Relaxed structures: P4/mmm CoPt(100) on Pnma PtSi(101)

3 cells of CoPt(100) on 1 of PtSi(101), with [001] along [010]; the film is strained by +1.9% and −2.8% in the plane and +0.5% along its normal. The learned potential PET-MAD placed the film on the substrate, for up to three pairs of terminations. DFT then relaxed up to 6 Å on each side of the interface, with the rest of the substrate held and the rest of the film rigid, and the same atoms of each slab alone.

The interface (15 Co, 27 Pt and 12 Si atoms), relaxed in r2SCAN+rVV10:
54
Lattice="3.6061 0 0 0 8.1648 0 0 0 38.4" pbc="T T F"
Si 0.901 5.942 6.829
Pt 2.698 4.354 6.924
Pt 0.9 0.203 6.96
Si 0.899 2.577 7.489
Si 2.705 0.484 8.395
Si 2.713 5.231 9.068
Pt 2.697 2.79 9.323
Pt 0.911 6.804 9.351
Pt 2.71 0.395 10.846
Pt 0.896 4.449 10.906
Si 0.904 2.035 11.024
Si 0.902 6.823 11.726
Si 2.705 4.743 12.497
Si 2.707 1.391 13.226
Pt 0.906 3.079 13.271
Pt 2.704 7.115 13.252
Pt 0.903 0.773 14.717
Pt 2.712 4.901 14.869
Si 0.907 6.489 15.199
Si 0.903 3.002 15.718
Pt 2.705 3.315 17.181
Pt 0.904 7.76 17.156
Si 2.706 1.05 17.897
Si 2.706 5.258 18.495
Pt 0.903 3.671 19.403
Pt 0.902 0.973 19.507
Pt 0.903 6.421 19.477
Co 2.706 2.331 20.916
Co 2.706 5.053 20.935
Co 2.706 7.799 20.962
Pt 0.903 1 22.211
Pt 0.903 3.706 22.179
Pt 0.903 6.423 22.214
Co 2.706 2.348 23.547
Co 2.706 5.069 23.566
Co 2.706 7.791 23.557
Pt 0.903 0.982 24.9
Pt 0.903 3.704 24.9
Pt 0.903 6.425 24.9
Co 2.706 2.343 26.243
Co 2.706 5.064 26.243
Co 2.706 7.786 26.243
Pt 0.903 0.982 27.586
Pt 0.903 3.704 27.586
Pt 0.903 6.425 27.586
Co 2.706 2.343 28.929
Co 2.706 5.064 28.929
Co 2.706 7.786 28.929
Pt 0.903 0.982 30.272
Pt 0.903 3.704 30.272
Pt 0.903 6.425 30.272
Co 2.706 2.343 31.615
Co 2.706 5.064 31.615
Co 2.706 7.786 31.615

The strained slab of P4/mmm CoPt(100) alone (15 Co and 15 Pt atoms), relaxed in r2SCAN+rVV10:
30
Lattice="3.6061 0 0 0 8.1648 0 0 0 25.6" pbc="T T F"
Pt 0.902 0.981 6.802
Pt 0.902 3.702 6.802
Pt 0.902 6.424 6.802
Co 2.705 2.341 8.083
Co 2.705 5.062 8.083
Co 2.705 7.784 8.083
Pt 0.902 0.98 9.459
Pt 0.902 3.702 9.459
Pt 0.902 6.423 9.459
Co 2.705 2.341 10.819
Co 2.705 5.062 10.819
Co 2.705 7.784 10.819
Pt 0.902 0.979 12.129
Pt 0.902 3.701 12.129
Pt 0.902 6.423 12.129
Co 2.705 2.34 13.472
Co 2.705 5.062 13.472
Co 2.705 7.783 13.472
Pt 0.902 0.979 14.815
Pt 0.902 3.701 14.815
Pt 0.902 6.423 14.815
Co 2.705 2.34 16.158
Co 2.705 5.062 16.158
Co 2.705 7.783 16.158
Pt 0.902 0.979 17.501
Pt 0.902 3.701 17.501
Pt 0.902 6.423 17.501
Co 2.705 2.34 18.844
Co 2.705 5.062 18.844
Co 2.705 7.783 18.844

The interface (15 Co, 27 Pt and 12 Si atoms), relaxed in r2SCAN+rVV10:
54
Lattice="3.6061 0 0 0 8.1648 0 0 0 38.4" pbc="T T F"
Si 0.901 5.942 6.963
Pt 0.9 0.203 7.094
Pt 2.698 4.354 7.058
Si 0.899 2.577 7.624
Si 2.705 0.484 8.529
Si 2.713 5.231 9.203
Pt 2.697 2.79 9.457
Pt 0.911 6.804 9.486
Pt 2.71 0.395 10.98
Pt 0.896 4.449 11.041
Si 0.904 2.035 11.158
Si 0.902 6.823 11.86
Si 2.705 4.743 12.631
Si 2.702 1.376 13.396
Pt 0.903 3.055 13.432
Pt 2.699 7.114 13.409
Pt 0.895 0.772 14.916
Pt 2.714 4.845 15.005
Si 0.907 6.465 15.305
Si 0.867 2.993 15.936
Pt 0.879 7.629 17.331
Pt 2.666 3.444 17.428
Si 2.667 1.057 17.834
Si 2.656 5.813 18.035
Co 0.858 3.771 19.312
Co 0.856 1.02 19.388
Co 0.851 6.378 19.448
Pt 2.658 2.4 20.585
Pt 2.656 5.072 20.657
Pt 2.656 7.83 20.656
Co 0.853 1.052 21.987
Co 0.853 3.731 22.034
Co 0.852 6.437 22.006
Pt 2.655 2.383 23.317
Pt 2.655 7.829 23.334
Pt 2.655 5.114 23.351
Co 0.852 1.029 24.686
Co 0.852 3.751 24.686
Co 0.852 6.472 24.686
Pt 2.655 2.39 26.029
Pt 2.655 5.112 26.029
Pt 2.655 7.833 26.029
Co 0.852 1.029 27.372
Co 0.852 3.751 27.372
Co 0.852 6.472 27.372
Pt 2.655 2.39 28.715
Pt 2.655 5.112 28.715
Pt 2.655 7.833 28.715
Co 0.852 1.029 30.058
Co 0.852 3.751 30.058
Co 0.852 6.472 30.058
Pt 2.655 2.39 31.401
Pt 2.655 5.112 31.401
Pt 2.655 7.833 31.401

The strained slab of P4/mmm CoPt(100) alone (15 Co and 15 Pt atoms), relaxed in r2SCAN+rVV10:
30
Lattice="3.6061 0 0 0 8.1648 0 0 0 25.6" pbc="T T F"
Co 0.847 0.994 6.951
Co 0.847 3.716 6.951
Co 0.847 6.437 6.951
Pt 2.65 2.373 8.037
Pt 2.65 5.095 8.037
Pt 2.65 7.817 8.037
Co 0.847 1.006 9.451
Co 0.847 3.728 9.451
Co 0.847 6.45 9.451
Pt 2.65 2.367 10.789
Pt 2.65 5.088 10.789
Pt 2.65 7.81 10.789
Co 0.847 0.998 12.129
Co 0.847 3.719 12.129
Co 0.847 6.441 12.129
Pt 2.65 2.358 13.472
Pt 2.65 5.08 13.472
Pt 2.65 7.801 13.472
Co 0.847 0.998 14.815
Co 0.847 3.719 14.815
Co 0.847 6.441 14.815
Pt 2.65 2.358 16.158
Pt 2.65 5.08 16.158
Pt 2.65 7.801 16.158
Co 0.847 0.998 17.501
Co 0.847 3.719 17.501
Co 0.847 6.441 17.501
Pt 2.65 2.358 18.844
Pt 2.65 5.08 18.844
Pt 2.65 7.801 18.844
